Relaxed structures from a DFT study of acetone adsorbed on W(110), with half a layer of O in threefold hollows (2×1)

They can include metastable forms and reference structures, such as a clean host or a free molecule. Learned potentials proposed many of the starting structures, and made any amorphous part.

A slab (C3H6O9W64), relaxed in r2SCAN+rVV10 with the first 32 atoms held:
82
Lattice="10.9511 0 0 -3.6504 10.3248 0 0 0 29" pbc="T T F"
W 0.913 1.291 5
W 3.65 1.291 5
W 6.388 1.291 5
W 9.126 1.291 5
W 0 3.872 5
W 2.738 3.872 5
W 5.476 3.872 5
W 8.213 3.872 5
W -0.913 6.453 5
W 1.825 6.453 5
W 4.563 6.453 5
W 7.301 6.453 5
W -1.825 9.034 5
W 0.913 9.034 5
W 3.65 9.034 5
W 6.388 9.034 5
W 0 0 7.235
W 2.738 0 7.235
W 5.476 0 7.235
W 8.213 0 7.235
W -0.913 2.581 7.235
W 1.825 2.581 7.235
W 4.563 2.581 7.235
W 7.301 2.581 7.235
W -1.825 5.162 7.235
W 0.913 5.162 7.235
W 3.65 5.162 7.235
W 6.388 5.162 7.235
W -2.738 7.744 7.235
W 0 7.744 7.235
W 2.738 7.744 7.235
W 5.476 7.744 7.235
W 0.905 1.303 9.492
W 3.635 1.308 9.459
W 6.379 1.298 9.498
W 9.106 1.302 9.453
W -0.01 3.882 9.499
W 2.717 3.88 9.459
W 5.467 3.878 9.495
W 8.198 3.883 9.458
W -0.932 6.474 9.508
W 1.808 6.463 9.458
W 4.551 6.456 9.493
W 7.281 6.468 9.47
W -1.828 9.047 9.503
W 0.897 9.046 9.46
W 3.65 9.038 9.499
W 6.376 9.039 9.473
W 10.859 0.125 11.629
W 5.382 0.08 11.661
W 1.84 2.559 11.716
W 7.321 2.552 11.714
W 4.463 2.663 11.662
W 9.943 2.665 11.668
W 0.924 5.138 11.716
W 6.389 5.118 11.699
W 3.551 5.249 11.653
W 9.026 5.246 11.665
W 0.016 7.722 11.714
W 5.49 7.735 11.749
W 2.645 7.834 11.66
W 8.126 7.787 11.723
W -0.9 10.291 11.711
W 4.578 10.304 11.714
O 1.348 0.9 12.861
O 6.813 0.907 12.862
O 0.422 3.487 12.866
O 5.902 3.475 12.858
O 4.986 6.019 12.873
O -0.478 6.061 12.876
O -1.345 8.661 12.899
O 4.064 8.66 12.883
O 6.898 7.865 13.531
H -2.266 6.438 14.845
C 6.933 7.597 14.762
H 4.828 7.881 14.947
H -2.018 8.118 15.211
C 8.24 7.29 15.378
C 5.677 7.55 15.537
H 5.514 6.515 15.861
H 8.149 7.067 16.438
H 5.784 8.147 16.447

A slab (C3H6O9W64), relaxed in r2SCAN+rVV10 with the first 32 atoms held:
82
Lattice="10.9511 0 0 -3.6504 10.3248 0 0 0 29" pbc="T T F"
W 0.913 1.291 5
W 3.65 1.291 5
W 6.388 1.291 5
W 9.126 1.291 5
W 0 3.872 5
W 2.738 3.872 5
W 5.476 3.872 5
W 8.213 3.872 5
W -0.913 6.453 5
W 1.825 6.453 5
W 4.563 6.453 5
W 7.301 6.453 5
W -1.825 9.034 5
W 0.913 9.034 5
W 3.65 9.034 5
W 6.388 9.034 5
W 0 0 7.235
W 2.738 0 7.235
W 5.476 0 7.235
W 8.213 0 7.235
W -0.913 2.581 7.235
W 1.825 2.581 7.235
W 4.563 2.581 7.235
W 7.301 2.581 7.235
W -1.825 5.162 7.235
W 0.913 5.162 7.235
W 3.65 5.162 7.235
W 6.388 5.162 7.235
W -2.738 7.744 7.235
W 0 7.744 7.235
W 2.738 7.744 7.235
W 5.476 7.744 7.235
W 0.903 1.299 9.498
W 3.63 1.303 9.453
W 6.38 1.304 9.492
W 9.111 1.308 9.459
W -0.009 3.878 9.495
W 2.722 3.883 9.459
W 5.465 3.882 9.499
W 8.192 3.88 9.459
W -0.925 6.456 9.493
W 1.806 6.468 9.47
W 4.544 6.474 9.508
W 7.284 6.463 9.458
W -1.826 9.038 9.499
W 0.901 9.039 9.473
W 3.647 9.048 9.503
W 6.372 9.046 9.459
W 5.383 0.126 11.629
W 10.858 0.08 11.661
W 1.845 2.553 11.713
W 7.315 2.56 11.716
W 4.467 2.665 11.668
W 9.938 2.663 11.662
W 0.913 5.119 11.7
W 6.4 5.139 11.716
W 3.55 5.247 11.666
W 9.027 5.25 11.654
W 0.015 7.736 11.749
W 5.491 7.723 11.714
W 2.651 7.788 11.722
W 8.121 7.835 11.659
W -0.898 10.305 11.714
W 4.576 10.292 11.711
O 1.338 0.907 12.861
O 6.824 0.899 12.861
O 0.426 3.476 12.858
O 5.898 3.487 12.866
O -0.49 6.02 12.874
O 4.997 6.061 12.876
O -1.412 8.662 12.883
O 4.131 8.662 12.898
O 1.422 7.875 13.528
C 1.459 7.651 14.767
H 3.27 6.577 14.855
H -0.649 7.921 14.94
H 3.42 8.258 15.267
C 2.77 7.389 15.398
C 0.204 7.624 15.544
H 0.052 6.605 15.917
H 0.305 8.265 16.424
H 2.67 7.141 16.451

A slab (C3H6O9W64), relaxed in r2SCAN+rVV10 with the first 32 atoms held:
82
Lattice="10.9511 0 0 -3.6504 10.3248 0 0 0 29" pbc="T T F"
W 0.913 1.291 5
W 3.65 1.291 5
W 6.388 1.291 5
W 9.126 1.291 5
W 0 3.872 5
W 2.738 3.872 5
W 5.476 3.872 5
W 8.213 3.872 5
W -0.913 6.453 5
W 1.825 6.453 5
W 4.563 6.453 5
W 7.301 6.453 5
W -1.825 9.034 5
W 0.913 9.034 5
W 3.65 9.034 5
W 6.388 9.034 5
W 0 0 7.235
W 2.738 0 7.235
W 5.476 0 7.235
W 8.213 0 7.235
W -0.913 2.581 7.235
W 1.825 2.581 7.235
W 4.563 2.581 7.235
W 7.301 2.581 7.235
W -1.825 5.162 7.235
W 0.913 5.162 7.235
W 3.65 5.162 7.235
W 6.388 5.162 7.235
W -2.738 7.744 7.235
W 0 7.744 7.235
W 2.738 7.744 7.235
W 5.476 7.744 7.235
W 0.902 1.301 9.499
W 3.63 1.299 9.459
W 6.38 1.297 9.495
W 9.11 1.301 9.458
W -0.019 3.892 9.508
W 2.721 3.882 9.458
W 5.463 3.875 9.494
W 8.194 3.886 9.47
W -0.916 6.466 9.503
W 1.809 6.464 9.459
W 4.562 6.456 9.499
W 7.289 6.457 9.473
W -1.833 9.047 9.492
W 3.641 9.042 9.498
W 6.368 9.046 9.453
W 0.898 9.051 9.459
W 8.121 7.868 11.629
W 5.375 0.082 11.662
W 10.855 0.084 11.668
W 7.302 2.537 11.7
W 1.837 2.557 11.716
W 4.464 2.668 11.654
W 9.938 2.665 11.666
W 0.929 5.141 11.714
W 6.403 5.154 11.749
W 9.039 5.205 11.723
W 3.558 5.253 11.659
W 0.013 7.71 11.711
W 5.49 7.723 11.714
W 2.644 7.823 11.661
W -0.898 10.303 11.716
W 4.583 10.296 11.713
O 1.335 0.906 12.866
O 6.815 0.894 12.858
O 5.898 3.438 12.873
O 0.434 3.48 12.876
O -0.432 6.08 12.899
O 4.976 6.079 12.883
O -1.39 8.643 12.86
O 4.075 8.65 12.862
O 7.811 5.283 13.531
C 7.845 5.018 14.762
H 9.563 3.817 14.87
H 5.739 5.299 14.942
H -1.086 5.501 15.174
C 9.15 4.7 15.377
C 6.59 4.984 15.539
H 6.433 3.958 15.892
H 9.064 4.512 16.445
H 6.695 5.606 16.432

A slab (C3H6O9W64), relaxed in r2SCAN+rVV10 with the first 32 atoms held:
82
Lattice="10.9511 0 0 -3.6504 10.3248 0 0 0 29" pbc="T T F"
W 0.913 1.291 5
W 3.65 1.291 5
W 6.388 1.291 5
W 9.126 1.291 5
W 0 3.872 5
W 2.738 3.872 5
W 5.476 3.872 5
W 8.213 3.872 5
W -0.913 6.453 5
W 1.825 6.453 5
W 4.563 6.453 5
W 7.301 6.453 5
W -1.825 9.034 5
W 0.913 9.034 5
W 3.65 9.034 5
W 6.388 9.034 5
W 0 0 7.235
W 2.738 0 7.235
W 5.476 0 7.235
W 8.213 0 7.235
W -0.913 2.581 7.235
W 1.825 2.581 7.235
W 4.563 2.581 7.235
W 7.301 2.581 7.235
W -1.825 5.162 7.235
W 0.913 5.162 7.235
W 3.65 5.162 7.235
W 6.388 5.162 7.235
W -2.738 7.744 7.235
W 0 7.744 7.235
W 2.738 7.744 7.235
W 5.476 7.744 7.235
W 9.108 1.31 9.445
W 8.194 3.879 9.444
W 7.281 6.462 9.444
W 0.902 1.299 9.498
W 3.638 1.302 9.464
W 6.378 1.298 9.501
W -0.017 3.874 9.479
W 2.709 3.881 9.47
W 5.455 3.884 9.496
W -0.915 6.46 9.491
W 1.817 6.462 9.506
W 4.535 6.473 9.518
W -1.831 9.044 9.489
W 0.914 9.034 9.477
W 3.649 9.052 9.493
W 6.369 9.052 9.451
W 9.945 2.681 11.636
W 9.024 5.241 11.635
W 8.089 7.829 11.641
W 5.394 0.053 11.676
W 10.86 0.094 11.654
W 1.829 2.56 11.716
W 7.316 2.559 11.706
W 4.46 2.694 11.671
W 6.398 5.137 11.688
W 0.898 5.153 11.749
W 3.566 5.188 11.715
W -0.043 7.75 11.7
W 5.487 7.73 11.693
W -0.893 10.317 11.714
W 4.582 10.307 11.684
W 2.596 7.843 11.868
O 6.806 0.914 12.846
O -0.562 6.07 12.84
O -1.452 8.671 12.845
O 1.328 0.907 12.853
O 0.423 3.457 12.873
O 5.914 3.483 12.859
O 5.051 6.069 12.851
O 4.241 8.747 12.901
O 2.269 5.891 13.221
C 2.224 7.202 13.971
H 0.06 7.714 14.249
H 4.319 6.908 14.569
C 0.949 7.383 14.773
C 3.365 7.221 14.968
H 0.698 6.454 15.296
H 3.467 8.238 15.348
H 1.166 8.144 15.525
H 3.104 6.565 15.807

A slab (C3H6O9W64), relaxed in rev-vdW-DF2 with the first 32 atoms held:
82
Lattice="10.9873 0 0 -3.6624 10.3589 0 0 0 29.0957" pbc="T T F"
W 0.916 1.295 5.017
W 3.662 1.295 5.017
W 6.409 1.295 5.017
W 9.156 1.295 5.017
W 0 3.885 5.017
W 2.747 3.885 5.017
W 5.494 3.885 5.017
W 8.24 3.885 5.017
W -0.916 6.474 5.017
W 1.831 6.474 5.017
W 4.578 6.474 5.017
W 7.325 6.474 5.017
W -1.831 9.064 5.017
W 0.916 9.064 5.017
W 3.662 9.064 5.017
W 6.409 9.064 5.017
W 0 0 7.259
W 2.747 0 7.259
W 5.494 0 7.259
W 8.24 0 7.259
W -0.916 2.59 7.259
W 1.831 2.59 7.259
W 4.578 2.59 7.259
W 7.325 2.59 7.259
W -1.831 5.179 7.259
W 0.916 5.179 7.259
W 3.662 5.179 7.259
W 6.409 5.179 7.259
W -2.747 7.77 7.259
W 0 7.77 7.259
W 2.747 7.77 7.259
W 5.494 7.77 7.259
W 0.905 1.303 9.527
W 3.642 1.309 9.482
W 6.401 1.309 9.521
W 9.14 1.314 9.487
W -0.009 3.891 9.524
W 2.73 3.897 9.488
W 5.482 3.895 9.529
W 8.219 3.895 9.487
W -0.928 6.478 9.523
W 1.81 6.49 9.498
W 4.557 6.496 9.537
W 7.307 6.486 9.486
W -1.832 9.067 9.529
W 0.904 9.07 9.503
W 3.659 9.078 9.53
W 6.392 9.077 9.487
W 5.397 0.132 11.667
W 10.888 0.087 11.697
W 1.845 2.566 11.745
W 7.333 2.571 11.747
W 4.477 2.681 11.706
W 9.966 2.678 11.699
W 0.91 5.141 11.734
W 6.416 5.159 11.747
W 3.558 5.27 11.704
W 9.05 5.271 11.691
W 5.505 7.751 11.746
W 8.141 7.866 11.695
W -0.906 10.343 11.746
W 4.585 10.33 11.741
W 0.006 7.764 11.783
W 2.657 7.82 11.757
O 1.345 0.914 12.905
O 6.849 0.906 12.906
O 0.429 3.492 12.903
O 5.92 3.502 12.91
O -0.498 6.045 12.916
O 5.017 6.085 12.92
O -1.421 8.694 12.926
O 4.152 8.696 12.94
O 1.428 7.909 13.558
C 1.466 7.714 14.814
H 3.248 6.572 14.944
H -0.65 8.026 14.984
H 3.468 8.281 15.266
C 2.779 7.439 15.447
C 0.209 7.737 15.598
H 0.038 6.731 16.022
H 2.68 7.247 16.521
H 0.322 8.421 16.456

A slab (C3H6O9W64), relaxed in vdW-DF2 with the first 32 atoms held:
82
Lattice="11.2424 0 0 -3.7475 10.5994 0 0 0 29.7714" pbc="T T F"
W 0.937 1.325 5.133
W 3.747 1.325 5.133
W 6.558 1.325 5.133
W 9.369 1.325 5.133
W 0 3.975 5.133
W 2.811 3.975 5.133
W 5.622 3.975 5.133
W 8.431 3.975 5.133
W -0.937 6.625 5.133
W 1.873 6.625 5.133
W 4.684 6.625 5.133
W 7.495 6.625 5.133
W -1.874 9.274 5.133
W 0.937 9.274 5.133
W 3.747 9.274 5.133
W 6.558 9.274 5.133
W 0 0 7.428
W 2.811 0 7.428
W 5.622 0 7.428
W 8.431 0 7.428
W -0.937 2.65 7.428
W 1.873 2.65 7.428
W 4.684 2.65 7.428
W 7.495 2.65 7.428
W -1.874 5.299 7.428
W 0.937 5.299 7.428
W 3.747 5.299 7.428
W 6.558 5.299 7.428
W -2.811 7.95 7.428
W 0 7.95 7.428
W 2.811 7.95 7.428
W 5.622 7.95 7.428
W 3.726 1.338 9.703
W 6.552 1.34 9.745
W 9.353 1.345 9.707
W -0.007 3.982 9.749
W 2.793 3.987 9.71
W 8.409 3.986 9.709
W 1.854 6.641 9.718
W 7.476 6.636 9.709
W 0.926 9.282 9.722
W 6.541 9.287 9.709
W 0.929 1.333 9.753
W 5.611 3.986 9.754
W -0.946 6.63 9.751
W 4.664 6.647 9.764
W -1.872 9.278 9.754
W 3.746 9.288 9.757
W 5.512 0.135 11.94
W 11.132 0.088 11.97
W 1.905 2.615 12.024
W 7.522 2.622 12.026
W 4.572 2.739 11.98
W 10.187 2.739 11.972
W 0.949 5.25 12.01
W 6.58 5.268 12.027
W 3.629 5.392 11.977
W 9.247 5.385 11.967
W 0.018 7.93 12.046
W 5.654 7.921 12.025
W 2.707 8.001 12.027
W 8.316 8.046 11.972
W -0.908 10.571 12.023
W 4.711 10.562 12.019
O 1.381 0.92 13.186
O 7.012 0.914 13.186
O 0.443 3.561 13.183
O 6.058 3.569 13.191
O -0.51 6.177 13.19
O 5.132 6.214 13.202
O -1.445 8.876 13.202
O 4.256 8.891 13.216
O 1.514 8.075 13.965
C 1.569 7.914 15.219
H 3.391 6.822 15.402
H -0.555 8.19 15.411
H 3.556 8.539 15.674
C 2.901 7.685 15.87
C 0.305 7.93 16.023
H 0.155 6.937 16.463
H 2.803 7.522 16.941
H 0.409 8.632 16.857
